Relaxed structures from a DFT study of one Sb atom on free-standing graphene with a divacancy whose 4 rim atoms are replaced by O

They can include metastable forms and reference structures, such as a clean host or a free molecule. Learned potentials proposed many of the starting structures, and made any amorphous part.

A slab (C66O4Sb, net moment 1 μB), relaxed in r2SCAN+rVV10:
71
Lattice="14.7285 0 0 -7.3642 12.7552 0 0 0 14" pbc="T T F"
O 1.881 0.418 5.664
O -0.58 1.839 5.66
C 11.684 0.302 5.773
C 6.748 0.356 5.84
C 9.221 0.354 5.801
C 11.742 1.725 5.782
C 6.763 1.776 5.825
C 9.238 1.764 5.804
C 5.53 2.489 5.833
C 7.995 2.478 5.813
C 10.483 2.453 5.802
C 12.943 2.493 5.797
C 5.53 3.902 5.836
C 7.989 3.894 5.811
C 10.458 3.878 5.823
C 6.76 4.605 5.818
C 9.22 4.599 5.814
C -3.069 6.024 5.843
C -0.612 6.035 5.846
C 4.295 6.024 5.835
C 6.751 6.02 5.811
C 9.21 6.017 5.813
C -1.846 6.746 5.838
C 3.067 6.733 5.84
C 5.523 6.726 5.813
C 7.975 6.733 5.804
C 10.432 6.738 5.821
C 3.061 8.148 5.821
C 5.515 8.145 5.8
C 7.959 8.143 5.793
C -4.306 8.164 5.808
C -1.854 8.164 5.831
C 0.606 8.158 5.837
C 4.293 8.85 5.802
C -3.093 8.884 5.82
C -0.625 8.867 5.832
C 1.835 8.858 5.826
C 6.736 8.857 5.788
C 9.183 8.874 5.791
C -5.583 10.271 5.78
C -3.119 10.306 5.818
C -0.629 10.286 5.831
C 1.841 10.275 5.815
C 4.3 10.264 5.791
C 6.739 10.274 5.779
O 7.943 10.948 5.772
C -4.379 11.033 5.793
C -1.872 10.997 5.837
C 0.603 10.986 5.824
C 3.07 10.966 5.796
C 5.526 10.975 5.779
C 0.617 12.404 5.821
C 3.091 12.391 5.786
O 5.507 12.354 5.769
C -4.314 12.457 5.804
C 4.274 0.366 5.868
C 4.295 1.797 5.865
C 3.085 2.497 5.946
C -1.822 3.886 5.866
C 3.075 3.901 5.917
C -0.593 4.619 5.871
C 1.839 4.615 5.921
C 4.3 4.607 5.858
C 11.67 4.599 5.855
C 1.837 6.029 5.866
C 0.612 6.742 5.851
C -1.854 12.408 5.86
C 0.618 3.922 5.95
C 1.858 1.733 6.133
C 0.569 2.476 6.133
Sb 1.069 1.858 8.34

A slab (C66O4Sb), relaxed in r2SCAN+rVV10:
71
Lattice="14.7285 0 0 -7.3642 12.7552 0 0 0 14" pbc="T T F"
O 5.49 12.321 5.728
O -0.561 1.84 5.759
O 1.862 0.415 5.889
C 4.275 0.371 5.942
C -4.31 8.159 5.947
C -3.096 8.885 5.95
C 9.18 8.867 5.932
C -5.589 10.27 5.9
C -3.125 10.308 5.931
C 6.739 10.265 5.932
O 7.937 10.935 5.867
C -4.388 11.037 5.905
C -1.878 10.994 5.947
C 5.522 10.971 5.927
C -1.857 12.409 5.945
C -4.324 12.461 5.911
C 9.225 0.338 6.001
C 6.745 0.354 5.957
C 11.733 1.731 6.03
C 1.844 1.786 5.958
C 4.298 1.791 5.983
C 6.76 1.77 5.969
C 9.234 1.762 5.957
C 0.625 2.489 5.957
C 3.065 2.497 6.011
C 5.527 2.482 5.995
C 7.999 2.471 5.962
C 10.468 2.46 5.959
C 5.53 3.901 6.027
C 7.992 3.889 5.974
C 10.456 3.877 5.966
C 6.759 4.601 6.008
C 9.224 4.593 5.965
C 11.683 4.597 6.02
C -3.063 6.023 5.994
C -0.615 6.034 6.04
C 6.75 6.016 6.02
C 9.212 6.016 5.97
C -1.847 6.744 6.009
C 7.978 6.728 5.986
C 10.43 6.737 5.965
C 5.516 8.143 6.046
C 7.962 8.138 5.967
C -1.86 8.169 5.984
C 0.604 8.155 6.034
C -0.632 8.868 5.995
C 1.832 8.855 6.045
C 6.734 8.853 5.987
C -0.64 10.281 5.976
C 1.831 10.271 6.016
C 4.305 10.26 6.033
C 0.6 10.983 5.99
C 3.062 10.971 6.03
C 0.617 12.396 5.975
C -1.812 3.908 6.087
C 0.632 3.898 6.062
C 3.071 3.907 6.068
C -0.605 4.619 6.059
C 1.847 4.612 6.095
C 4.305 4.609 6.068
C 1.839 6.032 6.098
C 4.298 6.022 6.087
C 0.612 6.742 6.06
C 3.065 6.734 6.1
C 5.525 6.724 6.057
C 3.061 8.147 6.083
C 4.295 8.851 6.071
C 3.073 12.37 6.065
C 11.725 0.281 6.181
C 12.98 2.462 6.183
Sb 12.235 1.396 8.272

A slab (C66O4Sb, net moment 1 μB), relaxed in r2SCAN+rVV10:
71
Lattice="14.7285 0 0 -7.3642 12.7552 0 0 0 14" pbc="T T F"
O 7.94 10.933 5.555
C 11.695 0.303 5.74
C 6.75 10.281 5.716
C 5.528 10.976 5.727
O 5.513 12.351 5.703
C 4.295 0.383 5.797
C 6.761 0.365 5.771
C 9.23 0.354 5.76
C 11.76 1.726 5.764
O -0.563 1.818 5.831
C 1.854 1.789 5.848
C 4.311 1.798 5.793
C 6.775 1.777 5.762
C 9.251 1.767 5.754
C 0.636 2.493 5.833
C 3.074 2.503 5.814
C 5.539 2.49 5.773
C 8.012 2.479 5.753
C 10.498 2.454 5.761
C 12.96 2.491 5.797
C -1.807 3.893 5.803
C 0.64 3.907 5.822
C 3.081 3.913 5.803
C 5.541 3.909 5.771
C 8.005 3.894 5.753
C 10.47 3.876 5.77
C -0.589 4.625 5.818
C 1.857 4.619 5.816
C 4.315 4.616 5.787
C 6.77 4.608 5.757
C 9.232 4.593 5.762
C 11.684 4.601 5.788
C -3.057 6.026 5.802
C -0.607 6.035 5.823
C 1.847 6.04 5.816
C 4.309 6.031 5.794
C 6.763 6.021 5.761
C 9.221 6.018 5.771
C -1.842 6.748 5.824
C 0.622 6.747 5.822
C 3.075 6.741 5.807
C 5.535 6.732 5.789
C 7.99 6.729 5.758
C 10.437 6.738 5.798
C 7.982 8.146 5.788
C -1.858 8.177 5.838
C 0.611 8.163 5.816
C 3.069 8.153 5.8
C 5.528 8.153 5.799
C -0.622 8.877 5.822
C 1.841 8.861 5.801
C 4.303 8.855 5.789
C 6.743 8.867 5.787
C -0.626 10.29 5.805
C 1.845 10.28 5.786
C 4.307 10.266 5.763
C -1.867 11.005 5.812
C 0.611 10.992 5.786
C 3.074 10.971 5.766
C -1.845 12.419 5.79
C 0.629 12.409 5.771
C 3.098 12.391 5.753
C -4.306 12.459 5.848
O 1.871 0.415 5.903
C -4.312 8.164 5.85
C -3.087 8.892 5.862
C 9.186 8.852 5.885
C -3.115 10.324 5.855
C -4.362 11.062 5.898
C -5.627 10.308 6.145
Sb -5.818 10.411 8.445

A slab (C66O4Sb, net moment 1 μB), relaxed in r2SCAN+rVV10:
71
Lattice="14.7285 0 0 -7.3642 12.7552 0 0 0 14" pbc="T T F"
C 11.682 0.298 5.42
O 1.856 0.406 5.407
C 4.271 0.367 5.427
C 6.746 0.354 5.434
C 9.219 0.35 5.432
C 11.745 1.722 5.424
O -0.578 1.811 5.406
C 1.838 1.785 5.418
C 4.294 1.793 5.427
C 6.76 1.772 5.433
C 9.237 1.761 5.433
C 0.625 2.486 5.418
C 3.064 2.495 5.425
C 5.523 2.483 5.431
C 7.993 2.474 5.434
C 10.483 2.45 5.43
C 12.947 2.488 5.42
C -1.82 3.884 5.427
C 0.627 3.902 5.425
C 3.069 3.908 5.428
C 5.527 3.901 5.431
C 7.989 3.891 5.434
C 10.457 3.874 5.433
C -0.596 4.616 5.428
C 1.848 4.613 5.428
C 4.302 4.608 5.43
C 6.757 4.602 5.432
C 9.218 4.595 5.434
C 11.67 4.596 5.433
C -3.068 6.02 5.434
C -0.613 6.026 5.432
C 1.838 6.031 5.43
C 4.295 6.023 5.43
C 6.749 6.017 5.431
C 9.209 6.014 5.434
C -1.847 6.742 5.434
C 0.613 6.739 5.432
C 3.067 6.732 5.43
C 5.524 6.725 5.43
C 7.975 6.73 5.431
C 10.43 6.735 5.434
C 3.06 8.147 5.43
C 5.514 8.143 5.428
C 7.958 8.139 5.428
C -4.308 8.16 5.433
C -1.856 8.16 5.435
C 0.605 8.154 5.433
C 4.293 8.848 5.428
C -3.095 8.881 5.433
C -0.627 8.865 5.434
C 1.834 8.854 5.432
C 6.735 8.854 5.426
C 9.181 8.872 5.428
C -5.585 10.267 5.421
C -3.122 10.305 5.431
C -0.632 10.282 5.435
C 1.839 10.272 5.432
C 4.298 10.261 5.426
C 6.737 10.27 5.419
O 7.94 10.944 5.407
C -4.383 11.034 5.424
C -1.875 10.995 5.433
C 0.602 10.984 5.434
C 3.068 10.962 5.428
C 5.524 10.97 5.419
O 5.506 12.349 5.407
C -1.857 12.405 5.432
C 0.616 12.401 5.434
C 3.091 12.388 5.428
C -4.32 12.457 5.421
Sb 14.715 0.002 8.594

A slab (C66O4Sb), relaxed in r2SCAN+rVV10:
71
Lattice="14.7285 0 0 -7.3642 12.7552 0 0 0 14" pbc="T T F"
O 5.084 12.569 5.265
C 11.636 0.351 6.009
C 11.707 1.788 6.319
O -0.611 1.822 6.372
C 12.915 2.508 6.368
C 9.224 1.769 6.51
C 0.595 2.482 6.487
C 10.462 2.482 6.458
C -1.829 3.909 6.482
C 0.615 3.898 6.523
C 10.443 3.894 6.517
C -0.609 4.627 6.531
C 11.663 4.61 6.524
C 3.083 12.389 6.55
C 9.223 0.346 6.59
O 1.841 0.397 6.632
C 1.816 1.773 6.569
C 4.278 1.784 6.619
C 6.747 1.767 6.606
C 3.041 2.488 6.589
C 5.51 2.476 6.599
C 7.989 2.469 6.553
C 3.054 3.901 6.576
C 5.514 3.895 6.582
C 7.98 3.889 6.557
C 1.836 4.612 6.571
C 4.29 4.603 6.587
C 6.746 4.595 6.579
C 9.207 4.599 6.561
C -3.068 6.03 6.592
C -0.614 6.035 6.599
C 1.835 6.033 6.614
C 4.289 6.016 6.616
C 6.744 6.007 6.615
C 9.207 6.013 6.608
C -1.85 6.748 6.628
C 0.613 6.747 6.641
C 3.063 6.737 6.638
C 5.517 6.715 6.648
C 7.974 6.713 6.642
C 10.428 6.735 6.631
C 4.26 0.364 6.673
C 6.738 0.354 6.665
C 5.517 8.127 6.739
C 7.97 8.115 6.726
C -4.305 8.153 6.701
C -1.855 8.168 6.691
C 0.612 8.162 6.706
C 3.067 8.152 6.704
C -3.094 8.881 6.722
C -0.625 8.872 6.714
C 1.843 8.865 6.747
C -0.63 10.284 6.723
C -1.877 10.994 6.725
C 0.612 10.99 6.72
C -4.339 12.45 6.711
C -1.866 12.405 6.698
C 0.615 12.403 6.68
C 6.748 8.814 6.787
C 9.187 8.848 6.775
C 4.302 8.855 6.784
C -3.124 10.304 6.75
C 1.857 10.285 6.763
C -4.391 11.026 6.795
C 3.098 10.99 6.775
C -5.583 10.243 6.889
C 4.335 10.26 6.965
C 6.749 10.192 7.053
O 7.954 10.87 7.112
C 5.577 10.884 7.33
Sb 5.687 12.492 8.735

A slab (C66O4Sb, net moment 1 μB), relaxed in r2SCAN+rVV10:
71
Lattice="14.7285 0 0 -7.3642 12.7552 0 0 0 14" pbc="T T F"
O 5.461 12.568 5.986
C 11.682 1.82 6.206
O -0.606 1.872 6.167
C 12.901 2.554 6.167
C -1.834 3.938 6.241
C 11.661 0.392 6.268
C 0.61 2.509 6.316
C 10.444 2.507 6.303
C 0.62 3.924 6.345
C 10.435 3.916 6.311
C -0.6 4.649 6.317
C 11.656 4.633 6.299
C 1.81 1.781 6.433
C 9.221 1.773 6.411
C 7.98 2.471 6.428
C 7.976 3.889 6.41
C 1.841 4.623 6.435
C 9.201 4.608 6.384
C -3.067 6.046 6.395
C -0.608 6.052 6.421
O 1.827 0.394 6.511
C 9.231 0.358 6.542
C 4.273 1.781 6.5
C 6.746 1.767 6.494
C 3.041 2.487 6.463
C 5.505 2.472 6.48
C 3.054 3.901 6.456
C 5.512 3.888 6.47
C 4.288 4.596 6.49
C 6.744 4.588 6.463
C 1.839 6.041 6.51
C 6.744 5.996 6.543
C 9.208 6.013 6.458
C 10.431 6.741 6.472
C -1.844 6.763 6.452
C 0.62 6.758 6.52
C 4.255 0.358 6.572
C 6.744 0.355 6.573
C 4.287 6.007 6.566
C 3.069 6.733 6.596
C 5.516 6.696 6.633
C 7.977 6.699 6.561
C -4.296 8.152 6.591
C -1.846 8.176 6.559
C 0.621 8.172 6.624
C -3.087 8.883 6.614
C -0.613 8.879 6.617
C -0.613 10.292 6.648
C -1.869 10.997 6.644
C -4.341 12.444 6.624
C -1.863 12.406 6.611
C 0.626 12.411 6.617
C 3.116 12.407 6.585
C 3.073 8.144 6.723
C 7.979 8.088 6.723
C 9.197 8.834 6.743
C 1.854 8.868 6.727
C -3.118 10.305 6.673
C -4.39 11.022 6.745
C 0.63 10.994 6.672
C 5.517 8.093 6.818
C 1.881 10.291 6.759
C 4.304 8.827 6.891
C 6.761 8.752 6.891
C -5.568 10.217 6.9
C 3.132 10.986 6.851
C 4.337 10.228 7.128
C 6.766 10.097 7.247
O 7.965 10.809 7.228
C 5.602 10.762 7.558
Sb 13.386 0.004 8.014

A slab (C66O4Sb, net moment 1 μB), relaxed in r2SCAN+rVV10:
71
Lattice="14.7285 0 0 -7.3642 12.7552 0 0 0 14" pbc="T T F"
O 12.164 0.245 5.824
Sb 6.557 12.075 5.888
C 11.496 0.514 6.941
C 5.695 10.867 7.409
C 3.127 10.989 7.414
C 3.067 12.434 7.364
C 11.672 1.811 7.512
C 4.374 10.269 7.506
O -0.621 1.813 7.584
C 12.903 2.519 7.622
C 1.89 10.286 7.609
C 9.22 0.359 7.707
C 0.608 2.468 7.718
C 1.872 8.867 7.724
C 0.637 10.983 7.709
O 1.855 0.377 7.796
C 1.822 1.763 7.786
C 9.219 1.771 7.839
C 10.45 2.486 7.833
C -1.824 3.895 7.816
C 0.624 3.89 7.786
C -0.591 4.615 7.83
C 1.849 4.603 7.845
C 0.635 6.741 7.841
C 0.638 8.159 7.8
C 3.093 8.154 7.799
C -0.596 8.862 7.826
C 4.329 8.864 7.784
C -0.596 10.276 7.799
O 7.988 10.842 7.828
C -4.311 12.43 7.841
C 0.627 12.4 7.776
C 4.276 0.349 7.863
C 6.754 0.346 7.867
C 4.285 1.775 7.894
C 6.753 1.761 7.937
C 3.052 2.475 7.861
C 3.065 3.89 7.886
C 11.672 4.6 7.944
C -0.593 6.025 7.871
C 1.853 6.026 7.856
C -1.825 6.737 7.932
C 3.084 6.733 7.886
C -1.825 8.154 7.915
C -5.532 10.211 7.949
C 6.783 10.153 7.862
C -3.088 10.286 7.911
C -4.352 11.005 7.894
C -1.846 10.982 7.855
C -1.846 12.392 7.862
C 5.514 2.468 7.957
C 7.984 2.467 7.964
C 5.522 3.885 8.013
C 10.452 3.889 7.995
C 4.298 4.592 7.965
C -3.048 6.016 8.005
C 4.299 6.008 7.972
C 5.528 8.122 7.997
C -3.064 8.864 7.967
C 7.985 3.881 8.072
C 6.753 4.585 8.092
C 9.218 4.588 8.1
C 6.753 5.999 8.136
C 9.226 5.997 8.148
C 5.525 6.709 8.057
C 10.453 6.718 8.098
C -4.271 8.134 8.071
C 6.772 8.783 8.096
C 9.22 8.829 8.088
C 7.993 6.695 8.176
C 7.995 8.095 8.165

A slab (C66O4Sb, net moment 1 μB), relaxed in r2SCAN+rVV10:
71
Lattice="14.7285 0 0 -7.3642 12.7552 0 0 0 14" pbc="T T F"
Sb 14.693 0.002 5.391
C 11.684 0.298 8.591
O 1.857 0.406 8.596
C 4.273 0.367 8.574
C 6.748 0.354 8.569
C 9.22 0.35 8.575
C 11.747 1.722 8.582
O -0.576 1.811 8.599
C 1.84 1.785 8.582
C 4.295 1.793 8.57
C 6.762 1.772 8.565
C 9.239 1.761 8.57
C 0.627 2.485 8.583
C 3.065 2.495 8.572
C 5.524 2.483 8.564
C 7.995 2.474 8.564
C 10.485 2.45 8.572
C 12.948 2.488 8.583
C -1.818 3.883 8.573
C 0.628 3.902 8.574
C 3.071 3.907 8.567
C 5.529 3.901 8.561
C 7.99 3.89 8.56
C 10.459 3.874 8.565
C -0.594 4.616 8.572
C 1.849 4.613 8.569
C 4.303 4.608 8.563
C 6.759 4.602 8.559
C 9.22 4.595 8.56
C 11.671 4.595 8.565
C -3.067 6.02 8.562
C -0.611 6.025 8.568
C 1.84 6.031 8.568
C 4.297 6.023 8.565
C 6.751 6.017 8.561
C 9.211 6.014 8.56
C -1.846 6.742 8.565
C 0.615 6.739 8.569
C 3.068 6.732 8.568
C 5.525 6.725 8.565
C 7.976 6.73 8.562
C 10.432 6.735 8.561
C 3.062 8.147 8.572
C 5.516 8.143 8.572
C 7.96 8.139 8.57
C -4.306 8.16 8.565
C -1.854 8.16 8.567
C 0.606 8.154 8.571
C 4.294 8.848 8.575
C -3.094 8.881 8.568
C -0.625 8.865 8.57
C 1.836 8.854 8.574
C 6.737 8.854 8.576
C 9.183 8.872 8.572
C -5.583 10.267 8.582
C -3.12 10.305 8.572
C -0.63 10.282 8.572
C 1.841 10.272 8.577
C 4.3 10.261 8.583
C 6.738 10.27 8.588
O 7.942 10.944 8.6
C -4.382 11.034 8.579
C -1.873 10.994 8.572
C 0.603 10.983 8.575
C 3.07 10.962 8.583
C 5.525 10.97 8.592
O 5.508 12.349 8.609
C -1.855 12.405 8.571
C 0.618 12.401 8.573
C 3.092 12.388 8.583
C -4.319 12.457 8.582

A slab (C66O4Sb, net moment 1 μB), relaxed in r2SCAN+rVV10:
71
Lattice="14.7285 0 0 -7.3642 12.7552 0 0 0 14" pbc="T T F"
C 11.69 0.323 5.214
O 1.863 0.432 5.223
C 4.278 0.393 5.222
C 6.753 0.38 5.22
C 9.226 0.376 5.218
C 11.752 1.747 5.219
O -0.571 1.837 5.223
C 1.845 1.81 5.222
C 4.301 1.819 5.222
C 6.767 1.798 5.221
C 9.244 1.786 5.22
C 0.632 2.511 5.222
C 3.071 2.52 5.221
C 5.53 2.509 5.221
C 8 2.499 5.221
C 10.491 2.476 5.22
C 12.954 2.514 5.222
C -1.812 3.909 5.222
C 0.634 3.927 5.221
C 3.076 3.933 5.219
C 5.535 3.927 5.218
C 7.996 3.916 5.22
C 10.464 3.9 5.221
C -0.589 4.642 5.221
C 1.855 4.638 5.219
C 4.309 4.634 5.216
C 6.764 4.627 5.217
C 9.225 4.621 5.22
C 11.677 4.621 5.222
C -3.061 6.046 5.221
C 4.302 6.049 5.211
C 6.756 6.042 5.212
C 9.216 6.039 5.218
C -0.606 6.051 5.22
C 1.845 6.056 5.216
C -1.84 6.767 5.221
C 0.62 6.764 5.217
C 3.074 6.758 5.21
C 5.531 6.75 5.206
C 7.982 6.756 5.213
C 10.437 6.761 5.22
C -4.301 8.186 5.219
C -1.849 8.186 5.22
C 0.612 8.179 5.215
C 3.067 8.173 5.205
C 5.521 8.168 5.198
C 7.965 8.165 5.208
C -3.088 8.907 5.22
C -0.62 8.891 5.218
C 1.841 8.88 5.21
C 4.3 8.873 5.198
C 6.742 8.879 5.199
C 9.188 8.898 5.215
C -5.578 10.293 5.215
C -3.115 10.331 5.22
C -0.624 10.307 5.218
C 1.846 10.298 5.211
C 4.305 10.286 5.198
C 6.745 10.296 5.201
C -1.868 11.02 5.22
C 0.609 11.009 5.216
C 3.075 10.988 5.206
C 5.531 10.997 5.201
O 7.946 10.97 5.208
C -4.376 11.059 5.22
C -1.85 12.431 5.221
C 0.623 12.427 5.218
C 3.098 12.414 5.213
O 5.513 12.374 5.207
C -4.314 12.483 5.222
Sb 5.584 9.649 8.802

A slab (C66O4Sb), relaxed in r2SCAN+rVV10:
71
Lattice="14.7285 0 0 -7.3642 12.7552 0 0 0 14" pbc="T T F"
Sb 5.706 12.475 5.266
C 5.597 10.865 6.671
C 6.769 10.174 6.946
O 7.974 10.852 6.888
C 4.355 10.241 7.033
C -5.563 10.224 7.112
C 1.862 8.846 7.248
C 4.321 8.836 7.212
C 6.767 8.795 7.21
C 9.206 8.829 7.225
C -3.104 10.285 7.249
C 1.877 10.266 7.233
C -4.372 11.007 7.206
C 3.117 10.971 7.223
C 4.28 0.345 7.323
C 6.758 0.335 7.329
C 5.537 6.696 7.346
C -4.285 8.134 7.297
C -1.835 8.149 7.305
C 0.632 8.142 7.288
C 3.086 8.133 7.29
C 5.536 8.108 7.256
C 7.989 8.096 7.271
C -3.074 8.862 7.276
C -0.605 8.853 7.281
C -0.611 10.265 7.274
C -1.858 10.975 7.273
C 0.632 10.971 7.277
C -4.32 12.431 7.288
C -1.846 12.386 7.298
C 0.634 12.384 7.315
C 9.242 0.327 7.406
O 1.861 0.378 7.368
C 6.767 1.748 7.386
C 1.835 1.755 7.427
C 4.298 1.765 7.374
C 3.061 2.469 7.403
C 5.529 2.457 7.392
C 8.009 2.45 7.437
C 3.074 3.882 7.415
C 5.534 3.876 7.409
C 8 3.87 7.433
C 1.855 4.592 7.42
C 4.309 4.583 7.404
C 6.766 4.576 7.411
C 9.227 4.58 7.43
C -3.048 6.011 7.4
C -0.595 6.016 7.392
C 1.854 6.014 7.377
C 4.308 5.997 7.376
C 6.763 5.988 7.378
C 9.227 5.994 7.385
C -1.83 6.729 7.364
C 0.632 6.728 7.351
C 3.083 6.718 7.354
C 7.994 6.695 7.353
C 10.447 6.716 7.364
C 3.102 12.37 7.448
C 9.244 1.75 7.482
C 0.614 2.463 7.507
C 10.481 2.463 7.534
C -1.809 3.89 7.51
C 0.635 3.879 7.468
C 10.463 3.875 7.473
C -0.589 4.607 7.46
C 11.683 4.59 7.467
O -0.591 1.803 7.624
C 12.934 2.489 7.626
C 11.727 1.769 7.675
C 11.655 0.333 7.987
O 5.101 12.553 8.734
